Relaxed structures: bilayer SnPHO3

The layers stand free in vacuum.

One layer alone (2 H, 6 O, 2 P and 2 Sn atoms), relaxed in r2SCAN+rVV10:
12
Lattice="4.6106 0.069 0 -0.9398 5.9735 0 0 0 25.92" pbc="T T F"
H 2.237 0.286 13.686
O 2.618 4.329 13.866
Sn -0.423 2.946 14.605
P 1.794 5.352 14.635
O 0.574 4.72 15.334
O 3.537 0.239 15.609
O 3.068 3.225 16.387
O 1.044 1.732 16.662
P 2.265 2.365 17.361
Sn -0.891 5.932 17.39
O 3.089 1.341 18.131
H 1.768 3.272 18.309
